Relaxed structures from a DFT study of Rh on W's site in W (Im-3m)

They can include metastable forms and reference structures, such as a clean host or a free molecule. Learned potentials proposed many of the starting structures, and made any amorphous part.

A periodic cell (RhW215), relaxed in r2SCAN:
216
Lattice="-9.507 9.507 9.507 9.507 -9.507 9.507 9.507 9.507 -9.507" pbc="T T T"
W 7.908 7.908 -7.908
W 6.335 6.335 -6.335
W 9.507 6.341 -6.341
W 6.341 9.507 -6.341
W 4.753 4.753 -4.753
W 7.923 4.754 -4.754
W 11.091 4.754 -4.754
W 4.754 7.923 -4.754
W 7.923 7.923 -4.753
W 4.754 11.091 -4.754
W 3.172 3.172 -3.172
W 6.338 3.168 -3.168
W 9.507 3.168 -3.168
W 12.676 3.168 -3.168
W 3.168 6.338 -3.168
W 6.339 6.339 -3.169
W 9.507 6.338 -3.17
W 3.168 9.507 -3.168
W 6.338 9.507 -3.17
W 3.168 12.676 -3.168
W 1.599 1.599 -1.599
W 4.754 1.584 -1.584
W 7.923 1.584 -1.584
W 11.091 1.584 -1.584
W 14.26 1.584 -1.584
W 1.584 4.754 -1.584
W 4.753 4.753 -1.584
W 7.922 4.753 -1.585
W 11.092 4.753 -1.585
W 1.584 7.923 -1.584
W 4.753 7.922 -1.585
W 7.923 7.923 -1.584
W 1.584 11.091 -1.584
W 4.753 11.092 -1.585
W 1.584 14.26 -1.584
Rh 0 0 0
W 3.128 0 0
W 6.326 0 0
W 9.507 0 0
W 12.688 0 0
W 15.886 0 0
W 0 3.128 0
W 3.166 3.166 0
W 6.337 3.169 0
W 9.507 3.169 0
W 12.677 3.169 0
W 0 6.326 0
W 3.169 6.337 0
W 6.339 6.339 0
W 9.507 6.338 0
W 0 9.507 0
W 3.169 9.507 0
W 6.338 9.507 0
W 0 12.688 0
W 3.169 12.677 0
W 0 15.886 0
W 1.599 -1.599 1.599
W 4.754 -1.584 1.584
W 7.923 -1.584 1.584
W 11.091 -1.584 1.584
W 14.26 -1.584 1.584
W -1.599 1.599 1.599
W 1.599 1.599 1.599
W 4.754 1.584 1.584
W 7.923 1.584 1.584
W 11.091 1.584 1.584
W 14.26 1.584 1.584
W -1.584 4.754 1.584
W 1.584 4.754 1.584
W 4.753 4.753 1.584
W 7.922 4.753 1.585
W 11.092 4.753 1.585
W -1.584 7.923 1.584
W 1.584 7.923 1.584
W 4.753 7.922 1.585
W 7.923 7.923 1.584
W -1.584 11.091 1.584
W 1.584 11.091 1.584
W 4.753 11.092 1.585
W -1.584 14.26 1.584
W 1.584 14.26 1.584
W 0 0 3.128
W 3.172 -3.172 3.172
W 6.338 -3.168 3.168
W 9.507 -3.168 3.168
W 12.676 -3.168 3.168
W 3.166 0 3.166
W 6.337 0 3.169
W 9.507 0 3.169
W 12.677 0 3.169
W -3.172 3.172 3.172
W 0 3.166 3.166
W 3.172 3.172 3.172
W 6.338 3.168 3.168
W 9.507 3.168 3.168
W 12.676 3.168 3.168
W -3.168 6.338 3.168
W 0 6.337 3.169
W 3.168 6.338 3.168
W 6.339 6.339 3.169
W 9.507 6.338 3.17
W -3.168 9.507 3.168
W 0 9.507 3.169
W 3.168 9.507 3.168
W 6.338 9.507 3.17
W -3.168 12.676 3.168
W 0 12.677 3.169
W 3.168 12.676 3.168
W 4.753 -4.753 4.753
W 7.923 -4.754 4.754
W 11.091 -4.754 4.754
W 1.584 -1.584 4.754
W 4.753 -1.584 4.753
W 7.922 -1.585 4.753
W 11.092 -1.585 4.753
W -1.584 1.584 4.754
W 1.584 1.584 4.754
W 4.753 1.584 4.753
W 7.922 1.585 4.753
W 11.092 1.585 4.753
W -4.753 4.753 4.753
W -1.584 4.753 4.753
W 1.584 4.753 4.753
W 4.753 4.753 4.753
W 7.923 4.754 4.754
W 11.091 4.754 4.754
W -4.754 7.923 4.754
W -1.585 7.922 4.753
W 1.585 7.922 4.753
W 4.754 7.923 4.754
W 7.923 7.923 4.753
W -4.754 11.091 4.754
W -1.585 11.092 4.753
W 1.585 11.092 4.753
W 4.754 11.091 4.754
W 6.335 -6.335 6.335
W 9.507 -6.341 6.341
W 3.168 -3.168 6.338
W 6.339 -3.169 6.339
W 9.507 -3.17 6.338
W 0 0 6.326
W 3.169 0 6.337
W 6.339 0 6.339
W 9.507 0 6.338
W -3.168 3.168 6.338
W 0 3.169 6.337
W 3.168 3.168 6.338
W 6.339 3.169 6.339
W 9.507 3.17 6.338
W -6.335 6.335 6.335
W -3.169 6.339 6.339
W 0 6.339 6.339
W 3.169 6.339 6.339
W 6.335 6.335 6.335
W 9.507 6.341 6.341
W -6.341 9.507 6.341
W -3.17 9.507 6.338
W 0 9.507 6.338
W 3.17 9.507 6.338
W 6.341 9.507 6.341
W 7.908 -7.908 7.908
W 4.754 -4.754 7.923
W 7.923 -4.753 7.923
W 1.584 -1.584 7.923
W 4.753 -1.585 7.922
W 7.923 -1.584 7.923
W -1.584 1.584 7.923
W 1.584 1.584 7.923
W 4.753 1.585 7.922
W 7.923 1.584 7.923
W -4.754 4.754 7.923
W -1.585 4.753 7.922
W 1.585 4.753 7.922
W 4.754 4.754 7.923
W 7.923 4.753 7.923
W -7.908 7.908 7.908
W -4.753 7.923 7.923
W -1.584 7.923 7.923
W 1.584 7.923 7.923
W 4.753 7.923 7.923
W 7.908 7.908 7.908
W 6.341 -6.341 9.507
W 3.168 -3.168 9.507
W 6.338 -3.17 9.507
W 0 0 9.507
W 3.169 0 9.507
W 6.338 0 9.507
W -3.168 3.168 9.507
W 0 3.169 9.507
W 3.168 3.168 9.507
W 6.338 3.17 9.507
W -6.341 6.341 9.507
W -3.17 6.338 9.507
W 0 6.338 9.507
W 3.17 6.338 9.507
W 6.341 6.341 9.507
W 4.754 -4.754 11.091
W 1.584 -1.584 11.091
W 4.753 -1.585 11.092
W -1.584 1.584 11.091
W 1.584 1.584 11.091
W 4.753 1.585 11.092
W -4.754 4.754 11.091
W -1.585 4.753 11.092
W 1.585 4.753 11.092
W 4.754 4.754 11.091
W 3.168 -3.168 12.676
W 0 0 12.688
W 3.169 0 12.677
W -3.168 3.168 12.676
W 0 3.169 12.677
W 3.168 3.168 12.676
W 1.584 -1.584 14.26
W -1.584 1.584 14.26
W 1.584 1.584 14.26
W 0 0 15.886
